Relaxed surfaces of BeZnTe2 (R3m)

Miller indices refer to the conventional cell with roughly a = 4.1 Å, c = 20.2 Å. A slab's termination, or an adsorbate's site, needn't be the most stable one. Unless it was free, the lattice is the bulk crystal's, which may come from another functional.

A (11-20) slab (7 Be, 14 Te and 7 Zn atoms), relaxed in r2SCAN:
28
Lattice="7.2139 0 0 2.4046 6.82 0 0 0 26.7549" pbc="T T F"
Te 7.272 2.409 6.791
Te 4.811 6.106 7.172
Zn 5.128 3.581 7.559
Be 0.259 0.217 7.724
Zn 8.315 3.357 9.023
Te 3.536 2.414 9.191
Be 5.947 6.794 9.24
Te 8.344 6.016 9.281
Te 7.169 2.434 11.237
Zn 4.743 3.407 11.291
Te 4.758 6.043 11.325
Be 9.568 6.797 11.336
Te 3.548 2.422 13.377
Zn 8.345 3.399 13.377
Te 8.357 6.043 13.377
Be 5.953 6.798 13.377
Te 4.758 6.043 15.43
Be 9.568 6.797 15.419
Te 7.169 2.434 15.518
Zn 4.743 3.407 15.464
Te 8.344 6.016 17.474
Be 5.947 6.794 17.515
Te 3.536 2.414 17.564
Zn 8.315 3.357 17.732
Be 0.259 0.217 19.031
Zn 5.128 3.581 19.195
Te 4.811 6.106 19.583
Te 7.272 2.409 19.964

A (01-18) slab (7 Be, 14 Te and 7 Zn atoms), relaxed in r2SCAN with the first 12 atoms held:
28
Lattice="4.165 0 0 0 11.791 0 0 0 26.9484" pbc="T T F"
Te 0 7.323 11.303
Be 2.082 2.968 11.396
Zn 2.082 8.874 11.411
Te 0 1.549 11.473
Te 2.082 4.381 13.389
Be 0 0.026 13.483
Zn 0 5.932 13.498
Te 2.082 10.397 13.56
Te 0 1.439 15.475
Zn 2.082 2.989 15.584
Te 0 7.455 15.646
Be 2.082 8.874 15.569
Te 0 1.426 6.862
Te 0 7.243 7.293
Zn 2.082 2.662 7.645
Be 2.082 8.36 7.848
Zn 0 0.14 9.168
Te 2.082 10.319 9.197
Be 0 5.876 9.327
Te 2.082 4.491 9.453
Te 2.082 4.605 17.638
Te 2.082 10.274 17.605
Zn 0 0.077 17.73
Be 0 5.986 17.704
Be 2.082 2.749 19.135
Zn 2.082 8.332 19.272
Te 0 1.706 19.796
Te 0 7.024 19.927
